Relaxed surfaces of Ga3AlSm4Sr4O16 (P-1)

Miller indices refer to the conventional cell with roughly a = 5.4 Å, b = 5.4 Å, c = 12.3 Å, alpha = 90.0°, beta = 90.0°, gamma = 90.0°. A slab's termination, or an adsorbate's site, needn't be the most stable one. Unless it was free, the lattice is the bulk crystal's, which may come from another functional.

A (001) slab (1 Al, 3 Ga, 16 O, 4 Sm and 4 Sr atoms), relaxed in r2SCAN with the first 8 atoms held:
28
Lattice="5.3848 0 0 0.0057 5.4534 0 0 0 25.8019" pbc="T T F"
Sr 5.38 0.028 11.64
Sm 2.769 2.878 11.605
O 2.774 5.22 11.863
O 5.185 2.897 12.024
O 2.519 2.667 13.912
O 0.066 0.305 14.029
Sr 2.685 0.067 14.252
Sm 0.062 2.68 14.304
O 0.25 2.603 7.809
O 2.588 0.314 7.851
Sr 5.35 0.009 8.02
Sm 2.524 2.564 8.22
O 3.915 3.984 9.622
Ga 5.364 2.752 9.799
O 1.305 4.13 9.83
Ga 2.682 0.011 9.86
O 4.051 1.383 9.901
O 1.459 1.534 10.095
O 4.088 4.028 15.808
Ga 5.381 0.084 16.009
O 4.013 1.483 16.024
O 1.352 4.097 15.972
Al 2.674 2.791 16.06
O 1.292 1.547 16.211
Sm 5.222 2.971 17.627
Sr 2.669 0.07 17.815
O 2.927 2.933 17.974
O 5.293 5.248 17.996

A (010) slab (2 Al, 6 Ga, 32 O, 8 Sm and 8 Sr atoms), relaxed in r2SCAN with the first 24 atoms held:
56
Lattice="5.4534 0 0 0.0638 12.2299 0 0 0 26.2621" pbc="T T F"
O 2.615 3.97 11.588
O 0.299 10.269 11.717
Sm 2.675 10.544 11.724
Ga 5.448 0.002 11.787
Sr 0.03 4.355 11.786
Ga 2.753 6.117 11.787
Sr 5.476 7.88 11.788
Sm 2.831 1.691 11.851
O 5.207 1.966 11.857
O 2.891 8.265 11.986
O 1.439 0.04 13.138
O 1.431 6.166 13.147
O 4.039 12.054 13.115
O 4.019 5.897 13.2
O 2.842 2.083 14.308
Sm 2.87 7.847 14.402
O 5.212 8.104 14.4
Al 2.718 0.004 14.48
Sr 5.442 1.744 14.477
Ga 5.477 6.119 14.48
Sr 0.058 10.493 14.482
O 0.289 4.133 14.56
Sm 2.631 4.39 14.557
O 2.659 10.154 14.651
O 4.068 0.031 7.941
O 3.473 6.05 7.959
O 0.268 7.895 8.731
Sr 5.385 1.823 8.942
O 0.273 4.31 8.894
Ga 5.135 6.113 8.869
Sr 5.317 10.435 9.015
Sm 2.543 7.8 9.127
Al 2.9 0.255 9.191
O 2.797 2.111 9.313
Sm 2.558 4.387 9.255
O 2.849 9.959 9.473
O 1.336 0.07 10.121
O 1.478 6.203 10.383
O 4.134 6.145 10.491
O 4.014 12.203 10.593
O 1.526 6.345 15.647
O 3.989 0.016 15.793
O 1.413 0.137 15.754
O 4.19 6.013 16.118
O 2.593 3.829 16.781
O 2.929 8.266 17.01
Sm 2.997 10.518 16.996
Sm 2.951 1.665 17.061
Ga 2.642 6.336 17.162
Sr 0.105 7.933 17.231
Sr 0.2 4.286 17.278
O 5.333 10.436 17.299
Ga 0.385 0.002 17.356
O 5.206 1.762 17.471
O 2.098 12.181 18.288
O 1.347 6.135 18.383

A (010) slab (2 Al, 6 Ga, 32 O, 8 Sm and 8 Sr atoms), relaxed in r2SCAN with the first 24 atoms held:
56
Lattice="5.4534 0 0 0.0638 12.2299 0 0 0 26.2918" pbc="T T F"
O 2.615 3.97 11.565
O 0.299 10.269 11.694
Sm 2.675 10.544 11.701
Ga 5.448 0.002 11.764
Sm 2.831 1.691 11.828
O 5.207 1.966 11.834
Sr 0.03 4.355 11.763
Ga 2.753 6.117 11.764
Sr 5.476 7.88 11.765
O 2.891 8.265 11.964
O 1.439 0.04 13.115
O 1.431 6.166 13.124
O 4.039 12.054 13.092
O 4.019 5.897 13.177
O 2.842 2.083 14.285
Sm 2.87 7.847 14.38
O 5.212 8.104 14.377
Al 2.718 0.004 14.457
Sr 5.442 1.744 14.454
O 0.289 4.133 14.537
Sm 2.631 4.39 14.534
Ga 5.477 6.119 14.457
Sr 0.058 10.493 14.459
O 2.659 10.154 14.628
O 1.386 0.022 7.934
O 2.053 6.028 7.929
O 5.22 7.868 8.693
Ga 0.39 6.103 8.838
O 5.278 4.296 8.905
Sr 0.05 1.801 8.965
Sr 0.245 10.411 8.952
Sm 2.974 7.776 9.13
Al 2.569 0.279 9.162
O 2.866 2.096 9.215
Sm 2.949 4.376 9.228
O 2.6 9.92 9.48
O 4.156 12.144 10.114
O 4.049 6.128 10.386
O 1.401 6.266 10.443
O 1.488 0.213 10.573
O 3.979 6.075 15.64
O 4.04 0.03 15.722
O 1.459 0.089 15.782
O 1.303 6.195 16.103
O 2.78 3.862 16.789
O 2.809 8.289 16.907
Sm 2.566 10.533 16.97
Sm 2.496 1.684 17.058
Ga 2.882 6.319 17.136
Sr 5.292 4.32 17.209
Ga 5.065 0.012 17.333
Sr 5.38 7.961 17.253
O 0.275 10.452 17.309
O 0.212 1.786 17.431
O 3.482 12.2 18.266
O 4.159 6.149 18.383

A (010) slab (2 Al, 6 Ga, 32 O, 8 Sm and 8 Sr atoms), relaxed in r2SCAN with the first 24 atoms held:
56
Lattice="5.4534 0 0 0.0638 12.2299 0 0 0 26.3147" pbc="T T F"
O 2.615 3.97 11.588
O 0.299 10.269 11.717
Sm 2.675 10.544 11.724
Ga 5.448 0.002 11.787
Sr 0.03 4.355 11.786
Ga 2.753 6.117 11.787
Sr 5.476 7.88 11.788
Sm 2.831 1.691 11.851
O 5.207 1.966 11.857
O 2.891 8.265 11.986
O 1.439 0.04 13.138
O 1.431 6.166 13.147
O 4.039 12.054 13.115
O 4.019 5.897 13.2
O 2.842 2.083 14.308
Sm 2.87 7.847 14.402
O 5.212 8.104 14.4
Al 2.718 0.004 14.48
Sr 5.442 1.744 14.477
Ga 5.477 6.119 14.48
Sr 0.058 10.493 14.482
O 0.289 4.133 14.56
Sm 2.631 4.39 14.557
O 2.659 10.154 14.651
O 4.122 0.004 7.963
O 2.002 6.04 7.959
O 5.18 7.886 8.749
Sr 5.436 1.815 8.933
O 5.234 4.299 8.922
Ga 0.341 6.112 8.88
Sr 5.417 10.434 9.03
Al 2.924 0.224 9.193
Sm 2.922 7.795 9.159
O 2.799 2.09 9.282
Sm 2.905 4.378 9.256
O 2.714 9.989 9.444
O 1.358 0.097 10.168
O 4.028 6.134 10.393
O 1.383 6.26 10.474
O 4.023 12.178 10.598
O 1.395 0.127 15.749
O 3.995 6.049 15.663
O 3.97 0.023 15.808
O 1.343 6.227 16.07
O 2.652 3.881 16.836
O 2.809 8.273 16.966
Sm 2.937 10.527 16.992
Sm 2.894 1.683 17.062
Sr 5.408 4.322 17.217
Ga 2.918 6.3 17.159
Ga 0.322 0.015 17.335
Sr 5.452 7.955 17.286
O 5.275 10.442 17.309
O 5.162 1.786 17.434
O 2.032 12.198 18.283
O 4.223 6.127 18.384

A (001) slab (2 Al, 6 Ga, 32 O, 8 Sm and 8 Sr atoms), relaxed in r2SCAN with the first 29 atoms held:
56
Lattice="5.3848 0 0 0.0057 5.4534 0 0 0 38.0318" pbc="T T F"
O 5.185 2.897 12.024
O 2.519 2.667 13.912
O 0.066 0.305 14.029
Sr 2.685 0.067 14.252
Sm 0.062 2.68 14.304
O 4.056 4.046 15.813
Ga 5.379 0.064 15.992
O 4.03 1.51 16.029
Al 2.69 2.791 15.992
O 1.349 4.071 15.955
O 1.324 1.535 16.171
Sr 2.689 0.061 17.732
Sm 5.318 2.901 17.68
O 5.314 5.277 17.955
O 2.861 2.914 18.072
O 0.195 2.685 19.96
O 2.605 0.361 20.121
Sr 5.379 0.1 20.344
Sm 2.61 2.703 20.379
O 3.968 4.09 21.886
Ga 2.684 0.096 22.107
Ga 5.38 2.822 22.107
O 1.356 4.143 22.059
O 4.018 1.502 22.155
O 1.406 1.555 22.328
Sm 2.764 2.942 23.835
Sr 5.375 0.092 23.869
O 2.769 5.284 24.093
O 5.18 2.96 24.254
O 0.271 2.607 7.808
O 2.602 0.321 7.851
Sr 5.367 0.015 8.014
Sm 2.543 2.572 8.226
O 3.929 3.984 9.619
Ga 5.385 2.758 9.793
O 1.313 4.147 9.829
Ga 2.701 0.017 9.854
O 4.081 1.379 9.896
O 1.49 1.553 10.107
Sr 0.018 0.039 11.631
Sm 2.803 2.891 11.628
O 2.797 5.217 11.854
O 2.482 2.727 26.128
O 0.083 0.374 26.264
Sr 2.689 0.123 26.486
Sm 0.083 2.733 26.514
O 4.096 4.08 28.023
Ga 5.383 0.143 28.239
O 4.01 1.538 28.245
O 1.361 4.16 28.205
Al 2.677 2.85 28.295
O 1.295 1.609 28.447
Sm 5.226 3.028 29.848
Sr 2.671 0.129 30.047
O 2.935 2.993 30.203
O 5.289 5.306 30.222
